Relaxed structures from a DFT study of these cases:
- tetrakis(ethylmethylamido)hafnium adsorbed on a full inhibitor layer of butylphosphonic acid (bound by BuPO3H2 → PC4H10O3* + ½ H2; 5.4 per nm²) on bare W(110)
- the reaction [C4H10O3P]H* + Hf(NEtMe)4 → [C4H10O3P]Hf(NEtMe)3* + HNEtMe (Hf(NEtMe)4 = tetrakis(ethylmethylamido)hafnium) at a full inhibitor layer of butylphosphonic acid (bound by BuPO3H2 → PC4H10O3* + ½ H2; 5.4 per nm²) on bare W(110)
- the reaction Hf(NEtMe)4 → C12H31HfN4* + H* (by C-H scission; Hf(NEtMe)4 = tetrakis(ethylmethylamido)hafnium) at a full inhibitor layer of butylphosphonic acid (bound by BuPO3H2 → PC4H10O3* + ½ H2; 5.4 per nm²) on bare W(110)
- the reaction Hf(NEtMe)4 → Hf(NEtMe)3* + NEtMe* (Hf(NEtMe)4 = tetrakis(ethylmethylamido)hafnium) at a full inhibitor layer of butylphosphonic acid (bound by BuPO3H2 → PC4H10O3* + ½ H2; 5.4 per nm²) on bare W(110)
- tetrakis(ethylmethylamido)hafnium adsorbed on a full inhibitor layer of butylphosphonic acid (bound by BuPO3H2 → PC4H10O3* + ½ H2; 5.4 per nm²), less one molecule per cell, on bare W(110)
- the reaction [C4H10O3P]H* + Hf(NEtMe)4 → [C4H10O3P]Hf(NEtMe)3* + HNEtMe (Hf(NEtMe)4 = tetrakis(ethylmethylamido)hafnium) at a full inhibitor layer of butylphosphonic acid (bound by BuPO3H2 → PC4H10O3* + ½ H2; 5.4 per nm²), less one molecule per cell, on bare W(110)
- the reaction Hf(NEtMe)4 → C12H31HfN4* + H* (by C-H scission; Hf(NEtMe)4 = tetrakis(ethylmethylamido)hafnium) at a full inhibitor layer of butylphosphonic acid (bound by BuPO3H2 → PC4H10O3* + ½ H2; 5.4 per nm²), less one molecule per cell, on bare W(110)
- the reaction Hf(NEtMe)4 → Hf(NEtMe)3* + NEtMe* (Hf(NEtMe)4 = tetrakis(ethylmethylamido)hafnium) at a full inhibitor layer of butylphosphonic acid (bound by BuPO3H2 → PC4H10O3* + ½ H2; 5.4 per nm²), less one molecule per cell, on bare W(110)

They can include metastable forms and reference structures, such as a clean host or a free molecule. Learned potentials proposed many of the starting structures, and made any amorphous part.

A slab (C44H112HfN4O24P8W84), relaxed in r2SCAN+rVV10 with the first 42 atoms held:
277
Lattice="12.9382 0 0 -5.9863 11.47 0 0 0 35" pbc="T T F"
W 3.862 0.273 6
W 11.586 0.819 6
W 6.373 1.365 6
W 1.159 1.912 6
W 8.883 2.458 6
W 3.669 3.004 6
W -1.545 3.55 6
W 6.179 4.096 6
W 0.965 4.643 6
W 8.69 5.189 6
W 3.476 5.735 6
W -1.738 6.281 6
W 5.986 6.827 6
W 0.772 7.374 6
W 8.497 7.92 6
W 3.283 8.466 6
W -1.931 9.012 6
W 5.793 9.558 6
W 0.579 10.104 6
W -4.635 10.651 6
W 3.09 11.197 6
W 0 0 8.235
W 7.724 0.546 8.235
W 2.51 1.092 8.235
W 10.235 1.639 8.235
W 5.021 2.185 8.235
W -0.193 2.731 8.235
W 7.531 3.277 8.235
W 2.317 3.823 8.235
W 10.042 4.37 8.235
W 4.828 4.916 8.235
W -0.386 5.462 8.235
W 7.338 6.008 8.235
W 2.124 6.554 8.235
W -3.09 7.101 8.235
W 4.635 7.647 8.235
W -0.579 8.193 8.235
W 7.145 8.739 8.235
W 1.931 9.285 8.235
W -3.283 9.832 8.235
W 4.441 10.378 8.235
W -0.772 10.924 8.235
W 8.486 7.907 10.445
W -1.928 9.017 10.44
W 3.86 0.28 10.466
W 11.592 0.832 10.478
W 6.379 1.369 10.48
W 1.152 1.907 10.475
W 8.903 2.47 10.473
W 3.669 3.009 10.476
W -1.551 3.524 10.462
W 6.185 4.105 10.474
W 0.967 4.641 10.472
W 8.691 5.179 10.478
W 3.479 5.742 10.472
W -1.726 6.273 10.452
W 5.976 6.821 10.473
W 0.787 7.396 10.466
W 3.279 8.46 10.47
W 5.779 9.557 10.48
W 0.574 10.101 10.46
W -4.647 10.655 10.455
W 3.09 11.201 10.485
W -0.394 5.448 12.547
W 7.7 0.551 12.611
W 2.34 3.83 12.628
W -3.053 7.132 12.607
W -3.308 9.815 12.569
W 4.442 10.359 12.621
W -0.798 10.924 12.649
W 0.009 0.006 12.673
W 2.529 1.057 12.675
W 10.241 1.644 12.725
W 5.016 2.197 12.667
W -0.184 2.716 12.704
W 7.552 3.28 12.679
W 10.056 4.372 12.702
W 4.851 4.929 12.705
W 7.385 5.994 12.696
W 2.079 6.575 12.666
W 4.606 7.624 12.692
W -0.574 8.191 12.669
W 7.12 8.713 12.651
W 1.942 9.329 12.698
O 10.039 1.39 14.834
O 7.477 3.194 14.781
O 9.956 4.727 14.833
O 5.009 5.018 14.804
O 7.697 5.989 14.775
O -3.046 7.253 14.763
O -0.443 8.138 14.782
O 7.093 8.759 14.763
O 1.871 9.268 14.825
O -3.318 9.771 14.823
O -1.044 10.901 14.836
O 6.939 11.321 14.844
O 2.702 0.802 14.855
O 5.034 2.298 14.857
O 0.039 2.702 14.857
O 2.43 3.638 14.923
O 1.666 6.736 14.901
O 4.544 7.491 14.894
H -3.084 8.798 15.023
H 3.18 3.02 15.097
P 9.152 5.994 15.247
H 6.27 0.161 15.262
P 0.998 8.114 15.294
H 4.558 9.027 15.272
O 4.892 9.977 15.324
P -2.492 11.057 15.3
O 7.018 0.817 15.393
P 6.445 2.306 15.436
P 6.486 9.982 15.416
H 0.92 5.615 15.504
P 1.037 3.425 15.702
P 4.718 6.2 15.706
H 12.282 0.928 15.908
H 10.084 3.756 15.887
H 2.647 6.194 15.957
O 0.572 4.847 16.098
P 10.293 1.623 16.288
O 3.414 5.928 16.548
O 11.74 1.171 16.713
O 10.125 3.111 16.702
H 6.698 5.612 16.755
H 6.447 7.313 16.859
H 1.285 1.506 16.99
C 9.167 6.013 17.039
C 5.949 6.354 17.01
H -1.698 8.974 16.997
H 8.232 0.802 17.139
H 5.954 3.823 17.129
C 0.903 8.132 17.091
C -2.48 10.974 17.09
C 1.43 2.562 17.216
C 6.418 2.836 17.158
H 7.628 9.031 17.223
C 6.978 9.908 17.16
H 8.589 6.891 17.343
H 0.125 8.857 17.334
H -5.32 10.778 17.33
H 3.55 11.129 17.29
H 4.368 0.097 17.391
C 9.273 0.709 17.435
H 2.499 2.713 17.404
H 7.469 2.988 17.429
H 8.604 5.136 17.369
H -1.813 5.17 17.4
H -1.855 6.917 17.449
H 0.511 7.151 17.381
H 2.626 0.014 17.479
H 3.037 7.99 17.48
C -2.414 6.02 17.729
H -3.303 9.059 17.671
C -2.333 9.564 17.661
H 2.328 9.566 17.786
C 2.158 8.492 17.887
H 4.645 1.928 17.961
H 6.094 0.945 18.15
H 5.193 9.06 18.061
C 5.714 1.973 18.194
H -0.441 3.105 18.16
C 5.924 9.851 18.26
H 5.373 10.791 18.273
C 0.612 2.989 18.434
H 4.795 5.335 18.531
C 5.487 6.179 18.457
H 0.965 3.966 18.774
H 4.915 7.054 18.783
C 9.484 1.159 18.883
H 1.374 6.084 18.91
H 9.176 2.206 18.986
H 10.55 1.138 19.138
H 7.148 5.003 19.136
C -1.755 9.592 19.075
H -0.83 10.183 19.066
H 0.369 1.003 19.176
C -2.6 5.961 19.242
H 7.426 6.716 19.228
C 6.665 5.95 19.399
C 1.993 8.12 19.362
H -1.466 8.581 19.374
H 9.719 5.089 19.489
H 3.019 6.215 19.492
H 7.663 0.246 19.573
C 0.733 1.966 19.554
C 5.878 2.513 19.61
C 2.014 6.616 19.615
H -3.17 6.84 19.575
H 7.109 8.671 19.612
C 6.587 9.633 19.615
H 5.449 3.518 19.652
H -0.739 4.979 19.714
H -0.645 6.731 19.745
H 1.053 8.549 19.729
H 7.364 10.392 19.749
H 1.793 1.823 19.803
H 6.945 2.63 19.829
H 3.102 10.738 19.815
H -3.157 11.108 19.763
C 8.715 0.294 19.875
C -1.284 5.881 19.989
H 2.785 8.592 19.953
C -2.726 10.162 20.1
H -3.55 9.467 20.275
H 4.147 1.552 20.493
H -1.105 2.478 20.576
H 1.67 6.377 20.625
H 5.64 0.631 20.673
C 5.222 1.642 20.67
H 4.815 8.969 20.681
C -0.043 2.353 20.804
C 5.625 9.696 20.789
C 6.28 5.945 20.87
H 5.171 10.686 20.869
H 5.495 5.214 21.081
H -1.425 5.868 21.071
H -2.237 10.352 21.056
H 0.313 3.299 21.22
H 5.902 6.922 21.179
C 8.819 0.802 21.306
H 8.389 1.802 21.404
H 7.138 5.705 21.503
H 9.862 0.869 21.628
H 0.043 1.59 21.582
H 5.36 2.06 21.67
H 2.784 4.646 21.734
H 6.135 9.486 21.733
H 3.622 6.912 21.836
H 10.697 4.021 21.947
H -0.12 7.509 21.874
H 0.053 9.264 21.889
H 8.297 0.144 22.005
H -1.537 8.514 22.161
C -0.464 8.422 22.381
H 9.084 4.38 22.584
H 2.302 8.838 22.684
C 2.603 4.721 22.819
C 10.113 4.14 22.861
C 3.385 6.972 22.91
H 1.784 4.037 23.058
H 4.011 9.025 23.095
N 2.286 6.078 23.223
H 3.51 4.352 23.323
H -2.384 6.214 23.253
C 3.119 8.422 23.278
H 10.096 3.179 23.379
H 4.297 6.625 23.43
H -1.998 10.463 23.477
C -2.246 5.244 23.744
N -0.163 8.357 23.797
H -0.565 2.977 24.004
H 0.441 10.352 24.004
N -0.837 5.094 24.065
Hf 0.594 6.541 24.288
H 2.857 8.531 24.335
C -0.252 9.631 24.476
C -1.653 10.237 24.487
C -0.526 3.826 24.7
H 10.096 5.283 24.675
H -2.369 9.547 24.941
H 0.487 3.847 25.122
H -1.663 11.169 25.056
H -1.213 3.604 25.534
H 0.096 9.494 25.505
H 3.26 6.456 25.787
N 1.213 6.638 26.235
H -1.351 7.617 26.31
H -1.448 5.87 26.561
C 2.601 6.57 26.65
C -1.134 6.811 27.018
H 2.906 7.476 27.196
H 2.78 5.716 27.322
C 0.34 6.779 27.386
H -1.746 6.979 27.905
H 0.598 7.702 27.933
H 0.518 5.954 28.096

A slab (C44H112HfN4O24P8W84), relaxed in r2SCAN+rVV10 with the first 42 atoms held:
277
Lattice="12.9382 0 0 -5.9863 11.47 0 0 0 35" pbc="T T F"
W 3.862 0.273 6
W 11.586 0.819 6
W 6.373 1.365 6
W 1.159 1.912 6
W 8.883 2.458 6
W 3.669 3.004 6
W -1.545 3.55 6
W 6.179 4.096 6
W 0.965 4.643 6
W 8.69 5.189 6
W 3.476 5.735 6
W -1.738 6.281 6
W 5.986 6.827 6
W 0.772 7.374 6
W 8.497 7.92 6
W 3.283 8.466 6
W -1.931 9.012 6
W 5.793 9.558 6
W 0.579 10.104 6
W -4.635 10.651 6
W 3.09 11.197 6
W 0 0 8.235
W 7.724 0.546 8.235
W 2.51 1.092 8.235
W 10.235 1.639 8.235
W 5.021 2.185 8.235
W -0.193 2.731 8.235
W 7.531 3.277 8.235
W 2.317 3.823 8.235
W 10.042 4.37 8.235
W 4.828 4.916 8.235
W -0.386 5.462 8.235
W 7.338 6.008 8.235
W 2.124 6.554 8.235
W -3.09 7.101 8.235
W 4.635 7.647 8.235
W -0.579 8.193 8.235
W 7.145 8.739 8.235
W 1.931 9.285 8.235
W -3.283 9.832 8.235
W 4.441 10.378 8.235
W -0.772 10.924 8.235
W -1.926 9.023 10.446
W 3.853 0.271 10.469
W 11.592 0.837 10.47
W 6.377 1.366 10.476
W 1.154 1.912 10.48
W 8.897 2.474 10.47
W 3.668 3.003 10.481
W -1.559 3.528 10.458
W 6.186 4.107 10.47
W 0.966 4.636 10.478
W 8.685 5.177 10.475
W 3.478 5.733 10.476
W -1.727 6.277 10.45
W 5.981 6.824 10.474
W 0.787 7.394 10.465
W 8.489 7.916 10.451
W 3.28 8.455 10.463
W 5.785 9.559 10.479
W 0.574 10.095 10.452
W -4.64 10.658 10.468
W 3.091 11.2 10.475
W -0.403 5.447 12.548
W 7.708 0.542 12.583
W 5.021 2.198 12.621
W -3.058 7.129 12.57
W -3.293 9.814 12.629
W 4.439 10.363 12.59
W 2.531 1.07 12.705
W 10.228 1.641 12.719
W -0.212 2.708 12.705
W 7.549 3.268 12.686
W 2.319 3.832 12.708
W 10.041 4.375 12.69
W 4.844 4.923 12.679
W 7.375 5.987 12.683
W 2.079 6.578 12.659
W 4.618 7.631 12.69
W -0.567 8.195 12.672
W 7.133 8.713 12.666
W 1.946 9.332 12.694
W -0.788 10.929 12.656
W -5.981 11.468 12.681
O 2.72 0.859 14.814
O 10.012 1.342 14.845
O -0.075 2.669 14.801
O 7.533 3.143 14.838
O 2.247 3.758 14.822
O 7.667 6.001 14.83
O 1.701 6.756 14.836
O -3.029 7.235 14.808
O -0.42 8.137 14.789
O 7.136 8.749 14.778
O 1.879 9.287 14.821
O -3.246 9.79 14.825
O -1.033 10.989 14.805
O 6.955 11.301 14.804
O 9.954 4.768 14.853
O 4.984 4.98 14.862
O 4.58 7.467 14.865
H -3.236 8.196 15.043
O 5.062 2.453 15.093
H 4.782 3.426 15.092
H 6.009 0.201 15.32
P 9.097 5.954 15.313
P 1.029 8.113 15.284
H 4.658 8.988 15.345
P -2.524 11.075 15.271
H 0.726 5.668 15.384
P 0.924 3.54 15.545
O 4.984 9.92 15.527
P 6.57 9.98 15.461
P 6.557 2.328 15.631
O 6.825 0.808 15.659
P 4.685 6.207 15.724
O 0.23 4.929 15.844
H 12.345 1.038 15.894
H 10.136 3.725 15.897
H 2.605 6.188 15.871
P 10.319 1.586 16.288
O 3.36 5.978 16.519
O 11.764 1.128 16.695
O 10.162 3.085 16.693
H 6.673 5.723 16.885
H 6.325 7.413 16.906
H -1.559 9.148 16.945
H 1.496 1.782 16.976
C 9.191 6.033 17.103
C 5.871 6.432 17.063
C 0.999 8.033 17.086
C -2.395 11.109 17.07
C 1.191 2.818 17.155
H -1.845 7.024 17.25
H 7.893 9.147 17.208
C 7.205 9.996 17.154
H -5.117 10.895 17.216
H 4.444 0.292 17.27
H 8.299 0.734 17.252
C 6.606 2.944 17.315
H 6.162 3.941 17.283
H -1.727 5.286 17.306
H 0.83 6.982 17.341
H 8.597 6.897 17.422
H 3.127 8.118 17.42
H 0.113 8.573 17.412
H 3.676 11.123 17.404
H 2.719 0.129 17.504
C 9.357 0.697 17.504
H 7.671 3.085 17.533
H 3.175 3.543 17.546
H 8.687 5.142 17.486
H 2.305 9.655 17.546
H 0.205 2.789 17.621
C -2.324 6.131 17.656
C -2.134 9.728 17.671
C 2.224 8.597 17.8
H -3.081 9.192 17.793
C 2.196 3.544 18.035
H 1.911 4.596 18.128
H 4.863 2.051 18.225
C 6.253 9.975 18.344
H 5.554 10.807 18.265
H 6.326 1.089 18.383
C 5.941 2.114 18.407
H 5.654 9.058 18.352
C 5.311 6.297 18.477
H 4.769 5.349 18.579
H 4.563 7.073 18.657
C 9.627 1.241 18.911
H -0.489 10.368 18.896
H 9.276 2.274 18.968
C -1.404 9.773 19.012
H 10.708 1.289 19.096
C -2.31 6.169 19.184
H 2.621 1.879 19.331
C 2.152 8.447 19.322
H -1.076 8.763 19.279
C 2.298 2.924 19.425
H 7.13 5.59 19.392
H 6.944 7.328 19.421
H -2.073 4.04 19.484
H 2.61 6.321 19.481
H -1.298 6.419 19.52
C 6.394 6.388 19.544
H 0.888 6.683 19.527
H -2.959 6.981 19.541
H 9.19 4.575 19.555
C 7.041 10.098 19.643
H -5.305 11.021 19.609
H 0.197 2.429 19.724
H 3.101 8.797 19.746
H 1.385 9.125 19.709
H 7.77 9.281 19.699
H 7.907 0.296 19.793
C 6.181 2.726 19.782
H 5.721 3.717 19.806
C 10.213 4.849 19.822
C 1.872 7.041 19.842
H 7.256 2.889 19.915
H -2.63 11.328 19.917
C 8.973 0.423 20.015
H 3.087 3.44 19.985
H 3.41 10.885 20.019
C 0.999 2.981 20.22
C -2.246 10.332 20.15
H 0.663 4.015 20.346
H -3.104 9.685 20.347
H 6.081 0.881 20.913
H 4.56 1.77 20.865
C 5.644 1.883 20.928
H 10.262 4.896 20.912
H 1.889 7.032 20.936
H 5.532 9.206 20.914
C 6.167 10.094 20.887
H 5.514 10.968 20.906
C 5.823 6.304 20.952
H 5.353 5.333 21.13
H 5.053 7.064 21.107
H -1.668 10.409 21.072
H 1.122 2.548 21.214
C 9.148 1.066 21.384
H 8.694 2.06 21.414
H 10.207 1.189 21.628
H 6.593 6.446 21.714
H 1.397 9.933 21.782
H 6.765 10.104 21.801
H 5.879 2.332 21.895
H 0.024 8.887 22.119
H 8.692 0.467 22.175
H 2.67 4.215 22.235
H -0.582 5.959 22.317
H -2.031 6.971 22.387
H 3.415 5.789 22.502
H 3.541 9.098 22.466
C 0.824 9.464 22.596
H -0.382 11.258 22.889
C 3.045 4.898 23.011
C -1.409 6.271 22.966
H -2.016 5.376 23.162
N 1.688 8.558 23.339
H 1.555 2.499 23.446
H 0.055 3.437 23.458
H 3.903 4.405 23.495
C 3.055 9.031 23.451
C 0.203 10.547 23.476
H 3.131 10.023 23.921
N 2.034 5.269 23.97
H 0.971 11.11 24.011
C 0.86 3.047 24.084
H 3.654 8.343 24.06
N -0.9 6.894 24.172
H -0.463 10.091 24.213
Hf 1.106 6.995 24.504
H -2.599 8.09 24.454
H 0.435 2.337 24.797
C 1.566 4.183 24.817
H 9.615 5.74 25.004
C -1.94 7.423 25.035
H 2.4 3.77 25.409
H 0.861 4.602 25.558
C -2.787 6.357 25.726
H -1.468 8.047 25.804
H 0.813 9.397 26.168
H -2.152 5.704 26.328
H -3.527 6.818 26.383
N 1.491 7.431 26.462
H 2.56 5.715 26.942
C 1.155 8.746 26.978
H 2.029 9.231 27.439
C 2.112 6.573 27.454
H 0.356 8.722 27.731
H 2.944 7.11 27.937
H 0.333 5.507 28.072
C 1.154 6.064 28.528
H 0.725 6.885 29.105
H 1.673 5.404 29.226

A slab (C32H80O24P8W84), relaxed in r2SCAN+rVV10 with the first 42 atoms held:
228
Lattice="12.9382 0 0 -5.9863 11.47 0 0 0 30" pbc="T T F"
W 3.862 0.273 6
W 11.586 0.819 6
W 6.373 1.365 6
W 1.159 1.912 6
W 8.883 2.458 6
W 3.669 3.004 6
W -1.545 3.55 6
W 6.179 4.096 6
W 0.965 4.643 6
W 8.69 5.189 6
W 3.476 5.735 6
W -1.738 6.281 6
W 5.986 6.827 6
W 0.772 7.374 6
W 8.497 7.92 6
W 3.283 8.466 6
W -1.931 9.012 6
W 5.793 9.558 6
W 0.579 10.104 6
W -4.635 10.651 6
W 3.09 11.197 6
W 0 0 8.235
W 7.724 0.546 8.235
W 2.51 1.092 8.235
W 10.235 1.639 8.235
W 5.021 2.185 8.235
W -0.193 2.731 8.235
W 7.531 3.277 8.235
W 2.317 3.823 8.235
W 10.042 4.37 8.235
W 4.828 4.916 8.235
W -0.386 5.462 8.235
W 7.338 6.008 8.235
W 2.124 6.554 8.235
W -3.09 7.101 8.235
W 4.635 7.647 8.235
W -0.579 8.193 8.235
W 7.145 8.739 8.235
W 1.931 9.285 8.235
W -3.283 9.832 8.235
W 4.441 10.378 8.235
W -0.772 10.924 8.235
W -1.926 9.023 10.446
W 3.853 0.271 10.469
W 11.592 0.838 10.471
W 6.377 1.366 10.476
W 1.155 1.912 10.48
W 8.898 2.474 10.471
W 3.669 3.003 10.482
W -1.559 3.528 10.459
W 6.186 4.107 10.47
W 0.966 4.636 10.478
W 8.685 5.177 10.476
W 3.477 5.733 10.477
W -1.727 6.277 10.45
W 5.98 6.823 10.474
W 0.787 7.393 10.466
W 8.489 7.916 10.45
W 3.28 8.455 10.464
W 5.785 9.558 10.477
W 0.574 10.095 10.454
W -4.64 10.658 10.468
W 3.091 11.2 10.476
W -0.405 5.447 12.547
W 7.71 0.542 12.583
W 5.023 2.198 12.619
W -3.059 7.129 12.571
W -3.292 9.814 12.63
W 4.439 10.364 12.59
W 2.533 1.073 12.703
W 10.23 1.64 12.721
W -0.209 2.71 12.706
W 7.548 3.267 12.689
W 2.317 3.832 12.71
W 10.04 4.375 12.691
W 4.843 4.922 12.681
W 7.372 5.986 12.681
W 2.078 6.579 12.66
W 4.617 7.631 12.689
W -0.569 8.196 12.673
W 7.134 8.712 12.662
W 1.946 9.332 12.697
W -0.788 10.929 12.656
W -5.98 11.467 12.679
O 2.721 0.865 14.81
O 10.031 1.351 14.844
O -0.073 2.671 14.801
O 7.537 3.143 14.84
O 2.247 3.758 14.823
O 7.66 5.997 14.829
O 1.691 6.756 14.836
O -3.036 7.23 14.81
O -0.427 8.141 14.789
O 7.141 8.744 14.772
O 1.876 9.283 14.826
O -3.247 9.796 14.825
O -1.033 10.993 14.803
O 6.961 11.298 14.806
O 9.949 4.763 14.855
O 4.973 4.98 14.865
O 4.586 7.469 14.862
H -3.246 8.188 15.047
O 5.068 2.456 15.111
H 4.793 3.432 15.103
H 6.015 0.202 15.316
P 9.089 5.947 15.313
P 1.021 8.113 15.288
H 4.664 8.984 15.343
P -2.524 11.081 15.268
H 0.721 5.658 15.396
O 4.99 9.916 15.526
P 6.576 9.974 15.459
P 6.566 2.326 15.637
P 0.93 3.531 15.553
O 6.833 0.805 15.652
P 4.682 6.211 15.725
H 12.357 1.012 15.894
H 10.146 3.724 15.908
O 0.242 4.919 15.872
H 2.6 6.206 15.864
P 10.338 1.586 16.288
O 3.353 6.001 16.518
O 11.781 1.125 16.696
O 10.18 3.083 16.702
H 6.665 5.713 16.889
H 6.324 7.405 16.918
H -1.582 9.15 16.938
H 1.495 1.76 16.977
C 9.184 6.028 17.104
C 5.865 6.425 17.067
C 0.98 8.024 17.091
C 7.217 9.979 17.148
C -2.394 11.121 17.066
H 8.315 0.726 17.235
C 1.21 2.8 17.16
H -1.856 7.027 17.232
H 7.898 9.124 17.195
H -5.096 10.872 17.21
H 4.447 0.303 17.263
C 6.638 2.927 17.327
H 6.201 3.927 17.31
H -1.73 5.29 17.301
H 0.841 6.965 17.334
H 8.587 6.888 17.424
H 3.101 8.195 17.43
H 0.071 8.53 17.408
H 3.689 11.112 17.375
H 2.723 0.146 17.5
C 9.372 0.685 17.489
H 7.707 3.06 17.532
H 3.214 3.491 17.498
H 8.687 5.134 17.49
H 0.233 2.789 17.647
C -2.329 6.134 17.648
H 2.212 9.687 17.626
C -2.138 9.74 17.671
C 2.177 8.615 17.832
H -3.089 9.217 17.812
C 2.246 3.523 18.007
H 1.982 4.581 18.074
H 4.903 2.035 18.253
C 6.272 9.963 18.343
H 5.581 10.801 18.272
H 6.363 1.066 18.388
C 5.983 2.092 18.423
H 5.664 9.051 18.353
C 5.292 6.285 18.475
H 4.748 5.337 18.566
H 4.542 7.062 18.647
C 9.637 1.204 18.906
H -0.459 10.361 18.857
H 9.272 2.231 18.987
C -1.383 9.785 18.997
H 10.717 1.262 19.092
C -2.305 6.187 19.175
H 2.604 6.266 19.325
C 2.128 8.388 19.348
H -1.07 8.771 19.265
H 2.691 1.902 19.356
C 2.369 2.949 19.416
H 7.095 5.573 19.417
H -2.062 4.06 19.491
H -1.292 6.447 19.499
H 0.888 6.604 19.502
H -2.955 6.999 19.527
H 6.908 7.31 19.453
H 9.202 4.596 19.591
C 6.357 6.37 19.559
C 7.074 10.074 19.636
H -5.261 10.989 19.595
H 7.793 9.247 19.684
H 7.931 0.207 19.754
H 0.297 2.408 19.818
C 6.238 2.697 19.799
H 5.793 3.695 19.825
C 10.231 4.873 19.834
C 1.885 6.948 19.783
H 3.08 8.729 19.77
H 1.359 9.032 19.79
H 7.316 2.845 19.927
H 3.169 3.486 19.94
H -2.559 11.37 19.912
C 8.993 0.344 19.983
H 3.448 10.814 19.951
C -2.191 10.369 20.146
C 1.086 3.039 20.234
H 0.711 4.066 20.256
H -3.058 9.742 20.364
H 6.122 0.861 20.95
H 4.608 1.758 20.877
C 5.691 1.865 20.948
H 10.304 4.933 20.922
H 1.97 6.85 20.868
H 5.574 9.199 20.932
C 6.212 10.084 20.887
H 5.563 10.96 20.903
C 5.757 6.279 20.957
H 5.26 5.318 21.112
H 5.004 7.055 21.108
H -1.594 10.443 21.056
H 1.25 2.721 21.266
C 9.152 0.938 21.375
H 8.666 1.914 21.445
H 10.207 1.087 21.622
H 6.517 6.391 21.733
H 6.82 10.103 21.794
H 5.919 2.325 21.912
H 8.719 0.293 22.142
